Relaxed structures from a DFT study of the aqueous oxidation of the Si-Si bond of SiH(OSiH3)(SiH3)-SiH3 (a cluster model of silicon's native oxide) by H2O2; 3 further explicit waters, multistep oxidation

They can include metastable forms and fragments. Learned potentials proposed many of the starting structures.

The reactants' complex (18 H, 6 O and 4 Si atoms, singlet), relaxed in B3LYP-D4 in a continuum of water:
28
pbc="F F F"
Si 2.79 -0.58 0.97
O 1.129 -0.602 1.083
Si -0.05 -1.797 1.092
Si -0.679 -2.301 -1.117
Si -1.862 -1.069 2.399
O 1.772 1.324 -1.817
O 1.721 2.653 -1.256
O -0.628 1.323 -3.034
O -2.087 1.77 -0.765
O 0.13 1.98 0.858
H 3.219 -1.212 -0.299
H 3.218 0.832 1.032
H 3.355 -1.34 2.112
H 0.548 -3.013 1.713
H -1.463 -3.565 -1.123
H 0.525 -2.476 -1.973
H -1.518 -1.218 -1.688
H -2.596 0.026 1.715
H -1.396 -0.584 3.725
H -2.789 -2.215 2.597
H 0.912 1.275 -2.322
H 1.189 2.512 -0.43
H -1.223 1.436 -2.249
H -0.859 0.455 -3.4
H -1.355 1.844 -0.108
H -2.61 1.01 -0.468
H 0.134 2.455 1.703
H 0.472 1.08 1.051

The products' complex (18 H, 6 O and 4 Si atoms, singlet), relaxed in B3LYP-D4 in a continuum of water:
28
pbc="F F F"
Si -0.094 -3.114 0.088
O 0.151 -1.527 0.511
Si -0.598 -0.225 1.201
Si -2.387 -0.923 2.558
Si -2.201 0.746 -1.293
O 3.012 1.82 0.772
O -1.155 0.759 -0.002
O 1.308 1.12 -2.628
O 2.582 -0.446 -0.734
O 0.826 2.886 -0.553
H 1.152 -3.858 0.375
H -1.219 -3.656 0.887
H -0.414 -3.185 -1.355
H 0.439 0.545 1.916
H -1.912 -1.877 3.593
H -2.984 0.263 3.226
H -3.428 -1.584 1.728
H -2.05 2.038 -1.993
H -1.863 -0.38 -2.194
H -3.587 0.587 -0.794
H 2.806 1.627 1.7
H 2.916 0.952 0.304
H 1.874 1.499 -3.316
H 1.147 1.855 -1.987
H 1.839 -0.901 -0.296
H 2.159 0.04 -1.483
H 1.596 2.592 -0.009
H 0.083 2.35 -0.223

An intermediate (18 H, 6 O and 4 Si atoms, singlet), relaxed in B3LYP-D4 in a continuum of water:
28
pbc="F F F"
Si -0.656 -4.112 0.907
O -1.061 -2.535 0.948
Si -0.134 -1.039 0.631
Si -0.702 -0.152 2.731
Si -1.498 -0.589 -1.242
O 0.845 0.567 0.134
O 2 0.777 0.992
O 0.536 3.35 -2.252
O 1.748 1.168 -2.29
O -0.355 2.94 0.044
H -1.867 -4.937 1.161
H 0.363 -4.452 1.939
H -0.093 -4.504 -0.416
H 1.181 -1.745 0.5
H -0.094 -0.947 3.839
H -0.326 1.272 2.957
H -2.179 -0.241 2.931
H -1.365 -1.695 -2.234
H -1.259 0.683 -1.977
H -2.926 -0.578 -0.812
H 2.712 1.268 -2.247
H 2.567 0.014 0.773
H 0.113 3.27 -1.282
H 1.085 2.448 -2.361
H -0.191 3.341 -2.9
H 1.461 0.853 -1.381
H 0.077 2.047 0.187
H 0.016 3.529 0.72
